Relaxed structures from a DFT study of RhCl adsorbed on Rh(111) precovered with 4.0 CO per nm²

They can include metastable forms and reference structures, such as a clean host or a free molecule. Learned potentials proposed many of the starting structures, and made any amorphous part.

A slab (C4ClO4Rh65), relaxed in rev-vdW-DF2 with the first 32 atoms held:
74
Lattice="10.7803 0 0 -5.3901 9.336 0 0 0 22.5" pbc="T T F"
Rh 0 1.556 6
Rh 2.695 1.556 6
Rh 5.39 1.556 6
Rh 8.085 1.556 6
Rh -1.347 3.89 6
Rh 1.347 3.89 6
Rh 4.043 3.89 6
Rh 6.738 3.89 6
Rh -2.695 6.224 6
Rh 0 6.224 6
Rh 2.695 6.224 6
Rh 5.39 6.224 6
Rh -4.043 8.558 6
Rh -1.348 8.558 6
Rh 1.348 8.558 6
Rh 4.043 8.558 6
Rh 1.347 0.778 8.2
Rh 4.043 0.778 8.2
Rh 6.738 0.778 8.2
Rh 9.433 0.778 8.2
Rh 0 3.112 8.2
Rh 2.695 3.112 8.2
Rh 5.39 3.112 8.2
Rh 8.085 3.112 8.2
Rh -1.347 5.446 8.2
Rh 1.347 5.446 8.2
Rh 4.043 5.446 8.2
Rh 6.738 5.446 8.2
Rh -2.695 7.78 8.2
Rh 0 7.78 8.2
Rh 2.695 7.78 8.2
Rh 5.39 7.78 8.2
Rh 1.342 7.017 10.333
Rh -5.384 9.33 10.344
Rh 1.344 2.34 10.353
Rh 4.044 2.339 10.374
Rh 6.734 2.341 10.355
Rh 9.424 2.337 10.367
Rh 0.002 4.671 10.372
Rh 2.699 4.667 10.363
Rh 5.391 4.672 10.38
Rh 8.072 4.666 10.37
Rh -1.345 6.994 10.373
Rh 4.045 7.005 10.359
Rh 6.731 6.995 10.381
Rh -2.673 9.317 10.385
Rh -0.004 9.331 10.38
Rh 2.698 9.327 10.369
Rh 1.335 3.891 12.51
Rh -0.002 6.195 12.538
Rh -4.042 8.605 12.524
Rh 1.345 8.612 12.545
Rh 0.008 1.531 12.602
Rh 2.654 1.538 12.596
Rh 5.407 1.556 12.593
Rh 8.056 1.555 12.587
Rh -1.338 3.902 12.604
Rh 4.002 3.87 12.598
Rh 6.719 3.91 12.591
Rh -2.714 6.224 12.604
Rh 2.625 6.201 12.55
Rh -1.369 8.523 12.588
Rh 4.048 8.563 12.573
Rh 5.361 6.231 12.748
C 3.902 7.007 13.915
C -1.345 2.336 13.957
C 4.025 2.319 13.959
C 6.729 5.393 14.061
Rh 1.355 7.223 14.657
Cl -0.825 7.873 14.837
O 4.027 2.3 15.146
O 9.417 2.328 15.144
O 3.434 7.103 15.063
O 6.873 5.345 15.234

A slab (C4ClO4Rh65), relaxed in rev-vdW-DF2 with the first 32 atoms held:
74
Lattice="10.7803 0 0 -5.3901 9.336 0 0 0 22.5" pbc="T T F"
Rh 0 1.556 6
Rh 2.695 1.556 6
Rh 5.39 1.556 6
Rh 8.085 1.556 6
Rh -1.347 3.89 6
Rh 1.347 3.89 6
Rh 4.043 3.89 6
Rh 6.738 3.89 6
Rh -2.695 6.224 6
Rh 0 6.224 6
Rh 2.695 6.224 6
Rh 5.39 6.224 6
Rh -4.043 8.558 6
Rh -1.348 8.558 6
Rh 1.348 8.558 6
Rh 4.043 8.558 6
Rh 1.347 0.778 8.2
Rh 4.043 0.778 8.2
Rh 6.738 0.778 8.2
Rh 9.433 0.778 8.2
Rh 0 3.112 8.2
Rh 2.695 3.112 8.2
Rh 5.39 3.112 8.2
Rh 8.085 3.112 8.2
Rh -1.347 5.446 8.2
Rh 1.347 5.446 8.2
Rh 4.043 5.446 8.2
Rh 6.738 5.446 8.2
Rh -2.695 7.78 8.2
Rh 0 7.78 8.2
Rh 2.695 7.78 8.2
Rh 5.39 7.78 8.2
Rh 5.384 4.66 10.337
Rh 4.032 7.015 10.349
Rh 0.004 0.002 10.38
Rh 2.685 0.007 10.383
Rh 5.382 0 10.378
Rh 8.076 0.003 10.362
Rh -1.34 2.322 10.362
Rh 1.344 2.336 10.383
Rh 4.04 2.332 10.378
Rh 6.731 2.321 10.359
Rh -2.69 4.676 10.361
Rh 0.013 4.665 10.379
Rh 2.689 4.679 10.361
Rh -4.043 7.01 10.38
Rh -1.346 7.011 10.369
Rh 1.35 7.009 10.379
Rh -0.011 1.619 12.522
Rh 5.386 1.615 12.52
Rh -1.357 3.899 12.519
Rh 4.083 3.907 12.536
Rh 6.763 3.886 12.522
Rh -2.689 6.17 12.528
Rh 2.689 6.208 12.533
Rh 2.691 1.559 12.588
Rh 8.077 1.58 12.594
Rh 1.358 3.897 12.6
Rh -0.011 6.238 12.595
Rh 5.388 6.191 12.562
Rh -1.353 8.56 12.697
Rh 1.335 8.569 12.655
Rh 4.044 8.586 12.653
Rh -4.065 8.543 12.753
C 8.09 0.041 14.041
C 5.33 7.662 13.983
C 2.697 0.008 14.085
C -0.027 7.727 14.082
Rh 3.87 5.548 14.661
Cl 2.147 4.063 14.859
O 5.088 7.248 15.125
O 8.085 0.149 15.219
O 2.712 0.194 15.253
O 0.011 7.608 15.255

A slab (C4ClO4Rh65), relaxed in rev-vdW-DF2 with the first 32 atoms held:
74
Lattice="10.7803 0 0 -5.3901 9.336 0 0 0 22.5" pbc="T T F"
Rh 0 1.556 6
Rh 2.695 1.556 6
Rh 5.39 1.556 6
Rh 8.085 1.556 6
Rh -1.347 3.89 6
Rh 1.347 3.89 6
Rh 4.043 3.89 6
Rh 6.738 3.89 6
Rh -2.695 6.224 6
Rh 0 6.224 6
Rh 2.695 6.224 6
Rh 5.39 6.224 6
Rh -4.043 8.558 6
Rh -1.348 8.558 6
Rh 1.348 8.558 6
Rh 4.043 8.558 6
Rh 1.347 0.778 8.2
Rh 4.043 0.778 8.2
Rh 6.738 0.778 8.2
Rh 9.433 0.778 8.2
Rh 0 3.112 8.2
Rh 2.695 3.112 8.2
Rh 5.39 3.112 8.2
Rh 8.085 3.112 8.2
Rh -1.347 5.446 8.2
Rh 1.347 5.446 8.2
Rh 4.043 5.446 8.2
Rh 6.738 5.446 8.2
Rh -2.695 7.78 8.2
Rh 0 7.78 8.2
Rh 2.695 7.78 8.2
Rh 5.39 7.78 8.2
Rh 1.338 7.019 10.327
Rh 0.008 0.002 10.361
Rh 1.345 2.336 10.369
Rh 4.04 2.334 10.374
Rh 6.732 2.34 10.366
Rh 9.427 2.333 10.364
Rh 0.006 4.665 10.372
Rh 2.695 4.661 10.363
Rh 5.388 4.668 10.373
Rh 8.076 4.663 10.363
Rh -1.354 6.999 10.378
Rh 4.048 7.006 10.361
Rh 6.729 7.003 10.365
Rh -2.683 9.328 10.399
Rh -0.012 9.333 10.379
Rh 2.697 9.328 10.363
Rh 1.332 3.921 12.515
Rh 6.726 3.927 12.528
Rh -2.726 6.216 12.531
Rh 0.001 6.201 12.543
Rh 2.626 6.198 12.536
Rh 1.348 8.614 12.539
Rh 5.406 1.556 12.596
Rh 8.069 1.559 12.59
Rh -1.362 3.914 12.598
Rh 4.031 3.881 12.594
Rh -1.334 8.509 12.6
Rh -4.028 8.565 12.589
Rh 4.03 8.566 12.57
Rh -0.001 1.552 12.683
Rh 2.677 1.558 12.67
Rh 5.381 6.216 12.659
C 3.945 6.981 13.862
C 4.066 2.344 14.007
C 9.412 2.362 14.008
C 1.341 0.747 14.08
Rh 1.415 7.216 14.657
Cl -0.767 7.861 14.843
O 3.508 7.064 15.026
O 4.162 2.39 15.187
O 9.303 2.418 15.187
O 1.345 0.617 15.254

A slab (C4ClO4Rh65), relaxed in rev-vdW-DF2 with the first 32 atoms held:
74
Lattice="10.7803 0 0 -5.3901 9.336 0 0 0 22.5" pbc="T T F"
Rh 0 1.556 6
Rh 2.695 1.556 6
Rh 5.39 1.556 6
Rh 8.085 1.556 6
Rh -1.347 3.89 6
Rh 1.347 3.89 6
Rh 4.043 3.89 6
Rh 6.738 3.89 6
Rh -2.695 6.224 6
Rh 0 6.224 6
Rh 2.695 6.224 6
Rh 5.39 6.224 6
Rh -4.043 8.558 6
Rh -1.348 8.558 6
Rh 1.348 8.558 6
Rh 4.043 8.558 6
Rh 1.347 0.778 8.2
Rh 4.043 0.778 8.2
Rh 6.738 0.778 8.2
Rh 9.433 0.778 8.2
Rh 0 3.112 8.2
Rh 2.695 3.112 8.2
Rh 5.39 3.112 8.2
Rh 8.085 3.112 8.2
Rh -1.347 5.446 8.2
Rh 1.347 5.446 8.2
Rh 4.043 5.446 8.2
Rh 6.738 5.446 8.2
Rh -2.695 7.78 8.2
Rh 0 7.78 8.2
Rh 2.695 7.78 8.2
Rh 5.39 7.78 8.2
Rh 1.363 2.331 10.341
Rh 1.333 6.999 10.331
Rh -0.002 0.004 10.363
Rh 5.396 0.005 10.377
Rh 8.077 0.005 10.384
Rh 4.049 2.346 10.383
Rh 6.729 2.348 10.362
Rh 9.425 2.333 10.364
Rh 0 4.673 10.369
Rh 2.692 4.663 10.362
Rh 5.383 4.667 10.386
Rh 8.083 4.667 10.372
Rh -1.345 7 10.383
Rh 4.044 6.986 10.354
Rh 6.729 6.993 10.354
Rh -2.669 9.333 10.386
Rh 2.653 1.53 12.519
Rh -0.017 6.213 12.528
Rh 5.384 6.304 12.515
Rh -4.019 8.55 12.529
Rh 1.348 8.559 12.541
Rh 8.088 1.534 12.597
Rh 0.015 1.574 12.6
Rh 5.397 1.58 12.595
Rh -1.347 3.898 12.593
Rh 1.32 3.866 12.578
Rh -2.724 6.248 12.596
Rh 2.68 6.302 12.553
Rh -1.356 8.586 12.603
Rh 4.074 8.563 12.609
Rh 4.024 3.913 12.746
Rh 6.721 3.895 12.673
C 2.622 4.782 13.906
C 9.439 0.796 13.993
C -2.669 4.702 14.004
C 5.381 3.128 14.105
Rh 1.15 6.876 14.658
Cl -0.538 8.401 14.85
O 2.3 5.137 15.054
O 9.435 0.788 15.178
O -2.568 4.764 15.183
O 5.411 2.973 15.275

A slab (C4ClO4Rh65), relaxed in rev-vdW-DF2 with the first 32 atoms held:
74
Lattice="10.7803 0 0 -5.3901 9.336 0 0 0 22.5" pbc="T T F"
Rh 0 1.556 6
Rh 2.695 1.556 6
Rh 5.39 1.556 6
Rh 8.085 1.556 6
Rh -1.347 3.89 6
Rh 1.347 3.89 6
Rh 4.043 3.89 6
Rh 6.738 3.89 6
Rh -2.695 6.224 6
Rh 0 6.224 6
Rh 2.695 6.224 6
Rh 5.39 6.224 6
Rh -4.043 8.558 6
Rh -1.348 8.558 6
Rh 1.348 8.558 6
Rh 4.043 8.558 6
Rh 1.347 0.778 8.2
Rh 4.043 0.778 8.2
Rh 6.738 0.778 8.2
Rh 9.433 0.778 8.2
Rh 0 3.112 8.2
Rh 2.695 3.112 8.2
Rh 5.39 3.112 8.2
Rh 8.085 3.112 8.2
Rh -1.347 5.446 8.2
Rh 1.347 5.446 8.2
Rh 4.043 5.446 8.2
Rh 6.738 5.446 8.2
Rh -2.695 7.78 8.2
Rh 0 7.78 8.2
Rh 2.695 7.78 8.2
Rh 5.39 7.78 8.2
Rh 5.383 0.001 10.372
Rh 1.344 2.34 10.365
Rh 4.037 2.335 10.372
Rh 6.735 2.329 10.368
Rh 9.426 2.335 10.378
Rh 0.006 4.659 10.37
Rh 2.687 4.661 10.367
Rh 5.393 4.661 10.361
Rh 8.075 4.661 10.359
Rh -1.35 7.015 10.36
Rh 1.34 7.007 10.37
Rh 4.037 7.014 10.358
Rh 6.73 7.011 10.353
Rh -2.699 9.332 10.38
Rh 2.699 9.335 10.372
Rh 5.389 9.334 10.38
Rh 1.337 3.892 12.511
Rh -2.66 6.207 12.528
Rh 5.345 6.212 12.525
Rh -1.392 8.533 12.511
Rh 4.065 8.532 12.514
Rh 0.003 1.547 12.603
Rh 2.672 1.551 12.595
Rh -1.364 3.905 12.616
Rh 4.032 3.906 12.616
Rh 6.722 3.956 12.553
Rh -0.028 6.221 12.591
Rh 2.71 6.219 12.595
Rh -4.05 8.57 12.612
Rh 5.388 1.557 12.68
Rh 8.063 1.55 12.67
Rh 1.342 8.573 12.666
C -1.318 2.34 14.004
C 4.003 2.337 14.013
C 1.342 6.974 13.994
C 6.72 0.791 14.127
Rh 6.731 5.792 14.536
Cl -4.058 8.073 14.948
O -1.231 2.4 15.185
O 3.894 2.397 15.19
O 1.335 6.858 15.172
O 6.725 0.786 15.304

A slab (C4O4Rh64), relaxed in rev-vdW-DF2 with the first 32 atoms held:
72
Lattice="10.7803 0 0 -5.3901 9.336 0 0 0 22.5" pbc="T T F"
Rh 0 1.556 6
Rh 2.695 1.556 6
Rh 5.39 1.556 6
Rh 8.085 1.556 6
Rh -1.347 3.89 6
Rh 1.347 3.89 6
Rh 4.043 3.89 6
Rh 6.738 3.89 6
Rh -2.695 6.224 6
Rh 0 6.224 6
Rh 2.695 6.224 6
Rh 5.39 6.224 6
Rh -4.043 8.558 6
Rh -1.348 8.558 6
Rh 1.348 8.558 6
Rh 4.043 8.558 6
Rh 1.347 0.778 8.2
Rh 4.043 0.778 8.2
Rh 6.738 0.778 8.2
Rh 9.433 0.778 8.2
Rh 0 3.112 8.2
Rh 2.695 3.112 8.2
Rh 5.39 3.112 8.2
Rh 8.085 3.112 8.2
Rh -1.347 5.446 8.2
Rh 1.347 5.446 8.2
Rh 4.043 5.446 8.2
Rh 6.738 5.446 8.2
Rh -2.695 7.78 8.2
Rh 0 7.78 8.2
Rh 2.695 7.78 8.2
Rh 5.39 7.78 8.2
Rh 5.389 0.002 10.359
Rh 1.342 2.343 10.357
Rh 4.04 2.343 10.373
Rh 6.734 2.341 10.356
Rh 9.424 2.338 10.371
Rh 0 4.663 10.359
Rh 2.697 4.665 10.357
Rh 5.389 4.669 10.372
Rh 8.073 4.667 10.367
Rh -1.35 7.003 10.352
Rh 1.349 7.006 10.363
Rh 4.037 7.007 10.366
Rh 6.728 7.002 10.37
Rh -2.698 9.335 10.358
Rh 2.698 9.334 10.361
Rh 5.386 9.332 10.356
Rh 1.334 3.929 12.513
Rh -0.016 6.226 12.522
Rh -1.36 8.528 12.513
Rh -4.03 8.607 12.525
Rh 1.309 8.58 12.527
Rh 0.013 1.539 12.599
Rh 2.665 1.54 12.592
Rh 5.406 1.54 12.593
Rh 8.053 1.547 12.588
Rh -1.336 3.912 12.599
Rh 4.004 3.884 12.595
Rh 6.725 3.91 12.581
Rh -2.69 6.242 12.601
Rh 2.663 6.219 12.594
Rh 4.03 8.558 12.585
Rh 5.386 6.231 12.674
C -1.344 2.335 13.952
C 4.034 2.321 13.955
C 6.768 5.436 14.031
C 4.005 7.011 14.007
O 4.037 2.32 15.141
O 9.416 2.331 15.138
O 6.857 5.379 15.208
O 3.902 7.071 15.184
